Relaxed structures from a DFT study of these cases:
- a 2-atom Sn cluster on Mo(110)
- a single Sn adatom on Mo(110)
- a 3-atom Sn cluster on Mo(110)
- a 4-atom Sn cluster on Mo(110)
- a 5-atom Sn cluster on Mo(110)
- a 6-atom Sn cluster on Mo(110)

They can include metastable forms and reference structures, such as a clean host or a free molecule. Learned potentials proposed many of the starting structures, and made any amorphous part.

A slab (Mo96Sn5), relaxed in r2SCAN+rVV10 with the first 48 atoms held:
101
Lattice="10.8887 -7.6995 0 7.2591 10.266 0 0 0 25.2" pbc="T T F"
Mo 7.259 -5.133 2
Mo 9.981 -5.133 2
Mo 3.63 -2.566 2
Mo 6.352 -2.566 2
Mo 9.074 -2.566 2
Mo 11.796 -2.566 2
Mo 0 0 2
Mo 2.722 0 2
Mo 5.444 0 2
Mo 8.166 0 2
Mo 10.889 0 2
Mo 13.611 0 2
Mo 1.815 2.566 2
Mo 4.537 2.566 2
Mo 7.259 2.566 2
Mo 9.981 2.566 2
Mo 12.704 2.566 2
Mo 15.426 2.566 2
Mo 3.63 5.133 2
Mo 6.352 5.133 2
Mo 9.074 5.133 2
Mo 11.796 5.133 2
Mo 5.444 7.7 2
Mo 8.166 7.7 2
Mo 9.074 -6.416 4.223
Mo 5.444 -3.85 4.223
Mo 8.166 -3.85 4.223
Mo 10.889 -3.85 4.223
Mo 1.815 -1.283 4.223
Mo 4.537 -1.283 4.223
Mo 7.259 -1.283 4.223
Mo 9.981 -1.283 4.223
Mo 12.704 -1.283 4.223
Mo 0.907 1.283 4.223
Mo 3.63 1.283 4.223
Mo 6.352 1.283 4.223
Mo 9.074 1.283 4.223
Mo 11.796 1.283 4.223
Mo 14.518 1.283 4.223
Mo 2.722 3.85 4.223
Mo 5.444 3.85 4.223
Mo 8.166 3.85 4.223
Mo 10.889 3.85 4.223
Mo 13.611 3.85 4.223
Mo 4.537 6.416 4.223
Mo 7.259 6.416 4.223
Mo 9.981 6.416 4.223
Mo 6.352 8.983 4.223
Mo 6.353 -2.564 6.44
Mo 9.084 -2.553 6.435
Mo 11.795 -2.571 6.448
Mo 5.457 0.015 6.435
Mo 8.179 0.016 6.421
Mo 13.615 0.006 6.446
Mo 4.53 2.566 6.449
Mo 9.972 2.554 6.421
Mo 12.692 2.558 6.441
Mo 3.628 5.133 6.45
Mo 6.344 5.123 6.428
Mo 9.064 5.119 6.444
Mo 11.791 5.136 6.447
Mo 9.975 -5.135 6.459
Mo 0.002 -0.002 6.473
Mo 2.735 -0.004 6.454
Mo 10.899 -0.003 6.453
Mo 16.33 0 6.451
Mo 1.812 2.561 6.451
Mo 7.253 2.569 6.453
Mo 15.427 2.571 6.466
Mo 14.514 5.131 6.472
Mo 8.176 7.705 6.463
Mo 10.891 7.695 6.478
Mo 11.786 -6.406 8.594
Mo 8.195 -3.799 8.615
Mo 10.892 -3.849 8.586
Mo 13.61 -3.848 8.585
Mo 10 -1.299 8.586
Mo 12.712 -1.287 8.585
Mo 15.41 -1.273 8.583
Mo 4.582 -1.249 8.638
Mo 7.309 -1.219 8.553
Mo 3.628 1.289 8.582
Mo 6.334 1.292 8.584
Mo 9.08 1.284 8.553
Mo 11.808 1.27 8.583
Mo 14.529 1.285 8.587
Mo 17.235 1.301 8.644
Mo 8.156 3.84 8.592
Mo 10.836 3.798 8.568
Mo 13.567 3.814 8.625
Mo 5.439 3.864 8.573
Mo 7.23 6.35 8.576
Mo 9.079 -6.415 8.661
Mo 5.446 -3.84 8.67
Mo 1.867 -1.235 8.652
Mo 9.949 6.37 8.676
Sn 7.904 7.693 10.865
Sn 7.415 -5.241 10.952
Sn 3.631 -2.415 11.028
Sn 6.72 -2.327 10.986
Sn 11.634 4.864 10.971

A slab (Mo96Sn5), relaxed in r2SCAN+rVV10 with the first 48 atoms held:
101
Lattice="10.8887 -7.6995 0 7.2591 10.266 0 0 0 25.2" pbc="T T F"
Mo 7.259 -5.133 2
Mo 9.981 -5.133 2
Mo 3.63 -2.566 2
Mo 6.352 -2.566 2
Mo 9.074 -2.566 2
Mo 11.796 -2.566 2
Mo 0 0 2
Mo 2.722 0 2
Mo 5.444 0 2
Mo 8.166 0 2
Mo 10.889 0 2
Mo 13.611 0 2
Mo 1.815 2.566 2
Mo 4.537 2.566 2
Mo 7.259 2.566 2
Mo 9.981 2.566 2
Mo 12.704 2.566 2
Mo 15.426 2.566 2
Mo 3.63 5.133 2
Mo 6.352 5.133 2
Mo 9.074 5.133 2
Mo 11.796 5.133 2
Mo 5.444 7.7 2
Mo 8.166 7.7 2
Mo 9.074 -6.416 4.223
Mo 5.444 -3.85 4.223
Mo 8.166 -3.85 4.223
Mo 10.889 -3.85 4.223
Mo 1.815 -1.283 4.223
Mo 4.537 -1.283 4.223
Mo 7.259 -1.283 4.223
Mo 9.981 -1.283 4.223
Mo 12.704 -1.283 4.223
Mo 0.907 1.283 4.223
Mo 3.63 1.283 4.223
Mo 6.352 1.283 4.223
Mo 9.074 1.283 4.223
Mo 11.796 1.283 4.223
Mo 14.518 1.283 4.223
Mo 2.722 3.85 4.223
Mo 5.444 3.85 4.223
Mo 8.166 3.85 4.223
Mo 10.889 3.85 4.223
Mo 13.611 3.85 4.223
Mo 4.537 6.416 4.223
Mo 7.259 6.416 4.223
Mo 9.981 6.416 4.223
Mo 6.352 8.983 4.223
Mo 6.346 -2.574 6.436
Mo 2.717 -0.008 6.436
Mo 5.446 0.002 6.43
Mo 13.608 -0.004 6.447
Mo 16.328 0.001 6.448
Mo 7.258 2.565 6.444
Mo 9.987 2.576 6.443
Mo 12.706 2.562 6.448
Mo 6.359 5.142 6.443
Mo 9.082 5.144 6.412
Mo 10.88 7.688 6.422
Mo 7.257 -5.129 6.456
Mo 9.983 -5.13 6.45
Mo 9.07 -2.564 6.467
Mo 11.795 -2.568 6.462
Mo 0.004 -0.001 6.456
Mo 8.169 0.002 6.472
Mo 10.885 -0.002 6.466
Mo 1.818 2.564 6.467
Mo 4.538 2.569 6.471
Mo 15.427 2.568 6.45
Mo 3.629 5.129 6.466
Mo 11.805 5.124 6.451
Mo 8.155 7.705 6.451
Mo 4.52 -1.307 8.546
Mo 9.078 -6.41 8.579
Mo 8.15 -3.85 8.597
Mo 10.891 -3.846 8.591
Mo 7.222 -1.323 8.628
Mo 12.7 -1.288 8.591
Mo 15.414 -1.279 8.594
Mo 3.604 1.235 8.628
Mo 0.913 1.268 8.597
Mo 9.105 1.348 8.626
Mo 11.804 1.274 8.594
Mo 14.516 1.28 8.579
Mo 17.231 1.289 8.589
Mo 10.916 3.835 8.586
Mo 13.619 3.842 8.589
Mo 5.495 3.9 8.626
Mo 8.214 3.917 8.554
Mo 7.236 6.437 8.586
Mo 9.949 6.371 8.569
Mo 12.715 6.404 8.635
Mo 9.059 8.99 8.634
Mo 13.594 -3.849 8.654
Mo 9.987 -1.299 8.654
Mo 6.347 1.277 8.653
Sn 8.341 -0.097 10.946
Sn 4.387 2.699 10.946
Sn 10.819 7.604 10.858
Sn 5.301 -0.203 11.03
Sn 7.454 2.842 10.966

A slab (Mo96Sn5), relaxed in r2SCAN+rVV10 with the first 48 atoms held:
101
Lattice="10.8887 -7.6995 0 7.2591 10.266 0 0 0 25.2" pbc="T T F"
Mo 7.259 -5.133 2
Mo 9.981 -5.133 2
Mo 3.63 -2.566 2
Mo 6.352 -2.566 2
Mo 9.074 -2.566 2
Mo 11.796 -2.566 2
Mo 0 0 2
Mo 2.722 0 2
Mo 5.444 0 2
Mo 8.166 0 2
Mo 10.889 0 2
Mo 13.611 0 2
Mo 1.815 2.566 2
Mo 4.537 2.566 2
Mo 7.259 2.566 2
Mo 9.981 2.566 2
Mo 12.704 2.566 2
Mo 15.426 2.566 2
Mo 3.63 5.133 2
Mo 6.352 5.133 2
Mo 9.074 5.133 2
Mo 11.796 5.133 2
Mo 5.444 7.7 2
Mo 8.166 7.7 2
Mo 9.074 -6.416 4.223
Mo 5.444 -3.85 4.223
Mo 8.166 -3.85 4.223
Mo 10.889 -3.85 4.223
Mo 1.815 -1.283 4.223
Mo 4.537 -1.283 4.223
Mo 7.259 -1.283 4.223
Mo 9.981 -1.283 4.223
Mo 12.704 -1.283 4.223
Mo 0.907 1.283 4.223
Mo 3.63 1.283 4.223
Mo 6.352 1.283 4.223
Mo 9.074 1.283 4.223
Mo 11.796 1.283 4.223
Mo 14.518 1.283 4.223
Mo 2.722 3.85 4.223
Mo 5.444 3.85 4.223
Mo 8.166 3.85 4.223
Mo 10.889 3.85 4.223
Mo 13.611 3.85 4.223
Mo 4.537 6.416 4.223
Mo 7.259 6.416 4.223
Mo 9.981 6.416 4.223
Mo 6.352 8.983 4.223
Mo 7.259 -5.133 6.448
Mo 9.078 -2.561 6.445
Mo 2.708 -0.021 6.414
Mo 5.436 -0.014 6.435
Mo 1.805 2.554 6.435
Mo 4.539 2.569 6.442
Mo 12.7 2.561 6.445
Mo 6.349 5.13 6.443
Mo 9.084 5.146 6.435
Mo 5.453 7.713 6.435
Mo 8.181 7.72 6.415
Mo 10.877 -7.691 6.455
Mo 9.979 -5.128 6.451
Mo 3.642 -2.575 6.455
Mo 6.357 -2.567 6.451
Mo 11.802 -2.567 6.471
Mo 8.164 0.005 6.471
Mo 10.889 0 6.464
Mo 13.613 -0.005 6.471
Mo 7.255 2.569 6.471
Mo 9.976 2.567 6.471
Mo 15.42 2.567 6.451
Mo 3.633 5.13 6.471
Mo 11.798 5.128 6.451
Mo 1.815 -1.284 8.534
Mo 3.587 1.222 8.548
Mo 7.301 6.477 8.549
Mo 9.066 -6.411 8.594
Mo 11.769 -6.395 8.581
Mo 5.453 -3.855 8.594
Mo 8.167 -3.849 8.576
Mo 10.884 -3.845 8.594
Mo 4.566 -1.303 8.581
Mo 7.265 -1.286 8.594
Mo 9.983 -1.28 8.596
Mo 6.302 1.243 8.642
Mo 11.793 1.28 8.596
Mo 14.513 1.286 8.594
Mo 17.213 1.303 8.582
Mo 2.7 3.79 8.642
Mo 10.893 3.846 8.594
Mo 13.611 3.849 8.576
Mo 8.188 3.91 8.642
Mo 10.009 6.396 8.581
Mo 4.586 6.458 8.642
Mo 12.69 -1.273 8.662
Mo 9.087 1.274 8.661
Mo 5.444 3.85 8.678
Sn 14.357 -2.453 10.938
Sn 4.27 2.191 10.935
Sn 7.418 2.453 10.938
Sn 6.615 5.506 10.934
Sn 5.444 3.849 13.041

A slab (Mo96Sn5), relaxed in RPBE with the first 48 atoms held:
101
Lattice="10.9981 -7.7769 0 7.3321 10.3691 0 0 0 25.4533" pbc="T T F"
Mo 7.332 -5.185 2.02
Mo 10.081 -5.185 2.02
Mo 3.667 -2.592 2.02
Mo 6.416 -2.592 2.02
Mo 9.165 -2.592 2.02
Mo 11.915 -2.592 2.02
Mo 0 0 2.02
Mo 2.749 0 2.02
Mo 5.499 0 2.02
Mo 8.248 0 2.02
Mo 10.998 0 2.02
Mo 13.748 0 2.02
Mo 1.833 2.592 2.02
Mo 4.583 2.592 2.02
Mo 7.332 2.592 2.02
Mo 10.081 2.592 2.02
Mo 12.832 2.592 2.02
Mo 15.581 2.592 2.02
Mo 3.667 5.185 2.02
Mo 6.416 5.185 2.02
Mo 9.165 5.185 2.02
Mo 11.915 5.185 2.02
Mo 5.499 7.777 2.02
Mo 8.248 7.777 2.02
Mo 9.165 -6.481 4.265
Mo 5.499 -3.889 4.265
Mo 8.248 -3.889 4.265
Mo 10.998 -3.889 4.265
Mo 1.833 -1.296 4.265
Mo 4.583 -1.296 4.265
Mo 7.332 -1.296 4.265
Mo 10.081 -1.296 4.265
Mo 12.832 -1.296 4.265
Mo 0.916 1.296 4.265
Mo 3.667 1.296 4.265
Mo 6.416 1.296 4.265
Mo 9.165 1.296 4.265
Mo 11.915 1.296 4.265
Mo 14.664 1.296 4.265
Mo 2.749 3.889 4.265
Mo 5.499 3.889 4.265
Mo 8.248 3.889 4.265
Mo 10.998 3.889 4.265
Mo 13.748 3.889 4.265
Mo 4.583 6.48 4.265
Mo 7.332 6.48 4.265
Mo 10.081 6.48 4.265
Mo 6.416 9.073 4.265
Mo 10.074 -5.186 6.527
Mo 6.414 -2.593 6.507
Mo 9.173 -2.58 6.499
Mo 11.913 -2.595 6.515
Mo 0.003 -0.002 6.538
Mo 2.764 -0.006 6.52
Mo 5.512 0.012 6.499
Mo 8.261 0.016 6.486
Mo 11.008 -0.003 6.52
Mo 13.752 0.007 6.514
Mo 16.496 0.002 6.516
Mo 1.829 2.585 6.517
Mo 4.576 2.591 6.516
Mo 7.326 2.595 6.52
Mo 10.073 2.582 6.487
Mo 12.82 2.585 6.505
Mo 15.58 2.597 6.532
Mo 3.664 5.185 6.516
Mo 6.408 5.175 6.492
Mo 9.157 5.174 6.51
Mo 11.91 5.191 6.516
Mo 14.657 5.185 6.538
Mo 8.26 7.781 6.529
Mo 11.002 7.771 6.547
Mo 7.378 -1.238 8.634
Mo 9.171 1.297 8.632
Mo 10.949 3.844 8.647
Mo 9.171 -6.483 8.733
Mo 11.905 -6.473 8.675
Mo 10.999 -3.887 8.669
Mo 13.745 -3.889 8.661
Mo 8.273 -3.84 8.7
Mo 1.882 -1.253 8.734
Mo 4.626 -1.267 8.721
Mo 10.096 -1.312 8.664
Mo 12.841 -1.298 8.664
Mo 15.57 -1.285 8.664
Mo 3.665 1.298 8.663
Mo 6.398 1.302 8.661
Mo 11.926 1.287 8.66
Mo 14.675 1.299 8.671
Mo 17.409 1.317 8.718
Mo 5.495 3.903 8.651
Mo 8.241 3.882 8.671
Mo 13.706 3.857 8.71
Mo 7.306 6.418 8.657
Mo 5.5 -3.878 8.767
Mo 10.052 6.437 8.77
Sn 7.932 7.789 11.008
Sn 7.536 -5.326 11.095
Sn 6.819 -2.341 11.13
Sn 11.748 4.89 11.116
Sn 3.653 -2.409 11.176

A slab (Mo96Sn5), relaxed in PBEsol with the first 48 atoms held:
101
Lattice="10.8412 -7.6659 0 7.2275 10.2212 0 0 0 25.0901" pbc="T T F"
Mo 7.227 -5.111 1.991
Mo 9.938 -5.111 1.991
Mo 3.614 -2.555 1.991
Mo 6.324 -2.555 1.991
Mo 9.034 -2.555 1.991
Mo 11.745 -2.555 1.991
Mo 0 0 1.991
Mo 2.71 0 1.991
Mo 5.42 0 1.991
Mo 8.13 0 1.991
Mo 10.841 0 1.991
Mo 13.552 0 1.991
Mo 1.807 2.555 1.991
Mo 4.517 2.555 1.991
Mo 7.227 2.555 1.991
Mo 9.937 2.555 1.991
Mo 12.649 2.555 1.991
Mo 15.359 2.555 1.991
Mo 3.614 5.111 1.991
Mo 6.324 5.111 1.991
Mo 9.035 5.111 1.991
Mo 11.745 5.111 1.991
Mo 5.42 7.666 1.991
Mo 8.13 7.666 1.991
Mo 9.034 -6.388 4.205
Mo 5.42 -3.833 4.205
Mo 8.13 -3.833 4.205
Mo 10.841 -3.833 4.205
Mo 1.807 -1.277 4.205
Mo 4.517 -1.277 4.205
Mo 7.227 -1.278 4.205
Mo 9.938 -1.278 4.205
Mo 12.649 -1.277 4.205
Mo 0.903 1.277 4.205
Mo 3.614 1.277 4.205
Mo 6.324 1.277 4.205
Mo 9.034 1.277 4.205
Mo 11.745 1.277 4.205
Mo 14.455 1.277 4.205
Mo 2.71 3.833 4.205
Mo 5.42 3.833 4.205
Mo 8.13 3.833 4.205
Mo 10.841 3.833 4.205
Mo 13.552 3.833 4.205
Mo 4.517 6.388 4.205
Mo 7.227 6.388 4.205
Mo 9.938 6.388 4.205
Mo 6.324 8.944 4.205
Mo 9.931 -5.113 6.431
Mo 6.323 -2.555 6.408
Mo 11.743 -2.559 6.419
Mo 14.454 -2.554 6.42
Mo 9.042 -2.543 6.404
Mo 0.002 -0.002 6.442
Mo 2.723 -0.005 6.422
Mo 5.432 0.011 6.404
Mo 8.142 0.016 6.391
Mo 10.851 -0.003 6.425
Mo 13.556 0.007 6.418
Mo 16.261 0.004 6.421
Mo 1.802 2.547 6.421
Mo 9.93 2.545 6.391
Mo 12.638 2.548 6.409
Mo 4.511 2.554 6.42
Mo 7.222 2.559 6.425
Mo 15.359 2.56 6.437
Mo 6.317 5.102 6.396
Mo 9.026 5.101 6.414
Mo 11.74 5.115 6.416
Mo 14.449 5.11 6.439
Mo 8.141 7.671 6.432
Mo 10.844 7.66 6.448
Mo 10.845 -3.832 8.55
Mo 13.549 -3.833 8.538
Mo 9.956 -1.293 8.543
Mo 12.657 -1.28 8.541
Mo 15.346 -1.267 8.543
Mo 7.275 -1.215 8.513
Mo 3.611 1.283 8.544
Mo 6.305 1.288 8.54
Mo 9.039 1.278 8.512
Mo 11.757 1.266 8.54
Mo 5.416 3.846 8.53
Mo 10.789 3.784 8.524
Mo 7.198 6.324 8.532
Mo 9.042 -6.391 8.613
Mo 11.735 -6.378 8.556
Mo 5.423 -3.823 8.62
Mo 8.161 -3.784 8.571
Mo 1.855 -1.23 8.602
Mo 4.561 -1.243 8.593
Mo 14.465 1.277 8.552
Mo 17.159 1.296 8.598
Mo 8.121 3.823 8.551
Mo 13.511 3.796 8.581
Mo 9.905 6.346 8.636
Sn 7.846 7.678 10.818
Sn 7.414 -5.242 10.901
Sn 6.678 -2.334 10.936
Sn 11.595 4.854 10.922
Sn 3.598 -2.382 10.984

A slab (Mo96Sn5), relaxed in RPBE with the first 48 atoms held:
101
Lattice="10.9981 -7.7769 0 7.3321 10.3691 0 0 0 25.4533" pbc="T T F"
Mo 7.332 -5.185 2.02
Mo 10.081 -5.185 2.02
Mo 3.667 -2.592 2.02
Mo 6.416 -2.592 2.02
Mo 9.165 -2.592 2.02
Mo 11.915 -2.592 2.02
Mo 0 0 2.02
Mo 2.749 0 2.02
Mo 5.499 0 2.02
Mo 8.248 0 2.02
Mo 10.998 0 2.02
Mo 13.748 0 2.02
Mo 1.833 2.592 2.02
Mo 4.583 2.592 2.02
Mo 7.332 2.592 2.02
Mo 10.081 2.592 2.02
Mo 12.832 2.592 2.02
Mo 15.581 2.592 2.02
Mo 3.667 5.185 2.02
Mo 6.416 5.185 2.02
Mo 9.165 5.185 2.02
Mo 11.915 5.185 2.02
Mo 5.499 7.777 2.02
Mo 8.248 7.777 2.02
Mo 9.165 -6.481 4.265
Mo 5.499 -3.889 4.265
Mo 8.248 -3.889 4.265
Mo 10.998 -3.889 4.265
Mo 1.833 -1.296 4.265
Mo 4.583 -1.296 4.265
Mo 7.332 -1.296 4.265
Mo 10.081 -1.296 4.265
Mo 12.832 -1.296 4.265
Mo 0.916 1.296 4.265
Mo 3.667 1.296 4.265
Mo 6.416 1.296 4.265
Mo 9.165 1.296 4.265
Mo 11.915 1.296 4.265
Mo 14.664 1.296 4.265
Mo 2.749 3.889 4.265
Mo 5.499 3.889 4.265
Mo 8.248 3.889 4.265
Mo 10.998 3.889 4.265
Mo 13.748 3.889 4.265
Mo 4.583 6.48 4.265
Mo 7.332 6.48 4.265
Mo 10.081 6.48 4.265
Mo 6.416 9.073 4.265
Mo 10.986 -7.768 6.521
Mo 7.332 -5.185 6.513
Mo 10.08 -5.179 6.516
Mo 3.678 -2.601 6.52
Mo 6.421 -2.592 6.516
Mo 9.17 -2.585 6.51
Mo 11.921 -2.594 6.536
Mo 2.735 -0.021 6.48
Mo 5.49 -0.012 6.5
Mo 8.245 0.006 6.536
Mo 10.998 0 6.529
Mo 13.751 -0.006 6.536
Mo 1.825 2.58 6.5
Mo 4.585 2.597 6.508
Mo 7.326 2.596 6.537
Mo 10.075 2.594 6.536
Mo 12.826 2.585 6.51
Mo 15.575 2.592 6.516
Mo 3.672 5.181 6.537
Mo 6.412 5.18 6.508
Mo 9.173 5.197 6.5
Mo 11.916 5.179 6.516
Mo 5.508 7.788 6.5
Mo 8.263 7.798 6.48
Mo 1.833 -1.296 8.612
Mo 3.627 1.241 8.63
Mo 7.371 6.535 8.63
Mo 9.158 -6.475 8.669
Mo 11.89 -6.459 8.656
Mo 5.507 -3.894 8.669
Mo 8.249 -3.887 8.654
Mo 10.996 -3.885 8.674
Mo 4.611 -1.312 8.656
Mo 7.336 -1.298 8.674
Mo 10.084 -1.293 8.675
Mo 12.815 -1.284 8.736
Mo 6.371 1.258 8.725
Mo 9.181 1.285 8.736
Mo 11.912 1.293 8.675
Mo 14.661 1.298 8.674
Mo 17.386 1.312 8.656
Mo 2.728 3.833 8.725
Mo 8.27 3.944 8.725
Mo 11.001 3.886 8.674
Mo 13.747 3.887 8.654
Mo 4.627 6.519 8.725
Mo 10.106 6.46 8.656
Mo 5.499 3.888 8.766
Sn 14.481 -2.462 11.074
Sn 4.303 2.197 11.073
Sn 7.515 2.463 11.074
Sn 6.695 5.581 11.074
Sn 5.5 3.887 13.217

A slab (Mo96Sn5), relaxed in PBEsol with the first 48 atoms held:
101
Lattice="10.8412 -7.6659 0 7.2275 10.2212 0 0 0 25.0901" pbc="T T F"
Mo 7.227 -5.111 1.991
Mo 9.938 -5.111 1.991
Mo 3.614 -2.555 1.991
Mo 6.324 -2.555 1.991
Mo 9.034 -2.555 1.991
Mo 11.745 -2.555 1.991
Mo 0 0 1.991
Mo 2.71 0 1.991
Mo 5.42 0 1.991
Mo 8.13 0 1.991
Mo 10.841 0 1.991
Mo 13.552 0 1.991
Mo 1.807 2.555 1.991
Mo 4.517 2.555 1.991
Mo 7.227 2.555 1.991
Mo 9.937 2.555 1.991
Mo 12.649 2.555 1.991
Mo 15.359 2.555 1.991
Mo 3.614 5.111 1.991
Mo 6.324 5.111 1.991
Mo 9.035 5.111 1.991
Mo 11.745 5.111 1.991
Mo 5.42 7.666 1.991
Mo 8.13 7.666 1.991
Mo 9.034 -6.388 4.205
Mo 5.42 -3.833 4.205
Mo 8.13 -3.833 4.205
Mo 10.841 -3.833 4.205
Mo 1.807 -1.277 4.205
Mo 4.517 -1.277 4.205
Mo 7.227 -1.278 4.205
Mo 9.938 -1.278 4.205
Mo 12.649 -1.277 4.205
Mo 0.903 1.277 4.205
Mo 3.614 1.277 4.205
Mo 6.324 1.277 4.205
Mo 9.034 1.277 4.205
Mo 11.745 1.277 4.205
Mo 14.455 1.277 4.205
Mo 2.71 3.833 4.205
Mo 5.42 3.833 4.205
Mo 8.13 3.833 4.205
Mo 10.841 3.833 4.205
Mo 13.552 3.833 4.205
Mo 4.517 6.388 4.205
Mo 7.227 6.388 4.205
Mo 9.938 6.388 4.205
Mo 6.324 8.944 4.205
Mo 10.829 -7.657 6.425
Mo 7.227 -5.111 6.415
Mo 9.937 -5.105 6.42
Mo 3.626 -2.564 6.425
Mo 6.33 -2.555 6.42
Mo 11.751 -2.555 6.439
Mo 9.039 -2.548 6.413
Mo 2.696 -0.021 6.383
Mo 5.412 -0.011 6.404
Mo 8.129 0.006 6.44
Mo 10.841 0 6.432
Mo 13.554 -0.006 6.44
Mo 1.799 2.544 6.404
Mo 12.643 2.548 6.413
Mo 4.52 2.559 6.41
Mo 7.223 2.559 6.439
Mo 9.931 2.555 6.439
Mo 15.352 2.555 6.42
Mo 3.618 5.107 6.44
Mo 6.321 5.107 6.41
Mo 9.042 5.122 6.404
Mo 11.746 5.105 6.42
Mo 5.429 7.677 6.404
Mo 8.146 7.687 6.383
Mo 9.026 -6.382 8.545
Mo 11.719 -6.367 8.536
Mo 5.429 -3.839 8.545
Mo 8.131 -3.832 8.531
Mo 1.807 -1.278 8.491
Mo 4.546 -1.295 8.536
Mo 3.571 1.217 8.503
Mo 17.137 1.295 8.536
Mo 13.551 3.832 8.531
Mo 7.27 6.449 8.503
Mo 9.964 6.367 8.536
Mo 10.837 -3.83 8.553
Mo 7.232 -1.281 8.553
Mo 9.939 -1.276 8.553
Mo 12.632 -1.266 8.616
Mo 6.281 1.235 8.595
Mo 9.051 1.266 8.617
Mo 11.744 1.276 8.553
Mo 14.451 1.281 8.553
Mo 2.685 3.778 8.595
Mo 5.421 3.833 8.631
Mo 10.846 3.83 8.553
Mo 8.156 3.888 8.595
Mo 4.56 6.431 8.596
Sn 14.287 -2.437 10.89
Sn 4.253 2.182 10.883
Sn 7.395 2.437 10.889
Sn 6.588 5.484 10.883
Sn 5.422 3.832 12.984

A slab (Mo96Sn6), relaxed in r2SCAN+rVV10 with the first 48 atoms held:
102
Lattice="10.8887 -7.6995 0 7.2591 10.266 0 0 0 25.2" pbc="T T F"
Mo 7.259 -5.133 2
Mo 9.981 -5.133 2
Mo 3.63 -2.566 2
Mo 6.352 -2.566 2
Mo 9.074 -2.566 2
Mo 11.796 -2.566 2
Mo 0 0 2
Mo 2.722 0 2
Mo 5.444 0 2
Mo 8.166 0 2
Mo 10.889 0 2
Mo 13.611 0 2
Mo 1.815 2.566 2
Mo 4.537 2.566 2
Mo 7.259 2.566 2
Mo 9.981 2.566 2
Mo 12.704 2.566 2
Mo 15.426 2.566 2
Mo 3.63 5.133 2
Mo 6.352 5.133 2
Mo 9.074 5.133 2
Mo 11.796 5.133 2
Mo 5.444 7.7 2
Mo 8.166 7.7 2
Mo 9.074 -6.416 4.223
Mo 5.444 -3.85 4.223
Mo 8.166 -3.85 4.223
Mo 10.889 -3.85 4.223
Mo 1.815 -1.283 4.223
Mo 4.537 -1.283 4.223
Mo 7.259 -1.283 4.223
Mo 9.981 -1.283 4.223
Mo 12.704 -1.283 4.223
Mo 0.907 1.283 4.223
Mo 3.63 1.283 4.223
Mo 6.352 1.283 4.223
Mo 9.074 1.283 4.223
Mo 11.796 1.283 4.223
Mo 14.518 1.283 4.223
Mo 2.722 3.85 4.223
Mo 5.444 3.85 4.223
Mo 8.166 3.85 4.223
Mo 10.889 3.85 4.223
Mo 13.611 3.85 4.223
Mo 4.537 6.416 4.223
Mo 7.259 6.416 4.223
Mo 9.981 6.416 4.223
Mo 6.352 8.983 4.223
Mo 6.351 -2.568 6.435
Mo 9.08 -2.558 6.434
Mo 5.455 0.01 6.432
Mo 8.176 0.011 6.421
Mo 13.616 0.002 6.443
Mo 16.33 0.002 6.449
Mo 7.254 2.574 6.449
Mo 9.975 2.562 6.41
Mo 12.696 2.559 6.444
Mo 6.341 5.123 6.426
Mo 9.066 5.125 6.445
Mo 9.978 -5.132 6.46
Mo 11.791 -2.564 6.454
Mo 14.515 -2.569 6.455
Mo 0.004 0 6.472
Mo 2.736 0.001 6.454
Mo 10.901 -0.004 6.452
Mo 1.813 2.563 6.455
Mo 4.536 2.565 6.456
Mo 15.429 2.569 6.465
Mo 11.793 5.139 6.454
Mo 14.515 5.128 6.471
Mo 8.174 7.707 6.463
Mo 10.887 7.696 6.478
Mo 11.783 -6.406 8.595
Mo 13.602 -3.851 8.589
Mo 8.199 -3.809 8.621
Mo 10.885 -3.832 8.593
Mo 7.282 -1.26 8.55
Mo 9.992 -1.293 8.637
Mo 12.713 -1.287 8.587
Mo 15.407 -1.271 8.587
Mo 4.568 -1.246 8.639
Mo 3.645 1.285 8.588
Mo 6.339 1.285 8.633
Mo 9.12 1.33 8.563
Mo 11.817 1.266 8.581
Mo 14.54 1.281 8.594
Mo 17.234 1.303 8.642
Mo 8.147 3.841 8.591
Mo 10.835 3.801 8.562
Mo 13.562 3.8 8.627
Mo 5.441 3.863 8.573
Mo 7.225 6.355 8.575
Mo 9.094 -6.419 8.651
Mo 5.45 -3.836 8.66
Mo 1.86 -1.227 8.65
Mo 9.938 6.365 8.677
Sn 8.234 0.137 10.855
Sn 7.878 7.701 10.867
Sn 3.585 -2.405 11.026
Sn 6.651 -2.406 11.048
Sn 11.639 4.86 10.966
Sn 14.706 4.966 10.952
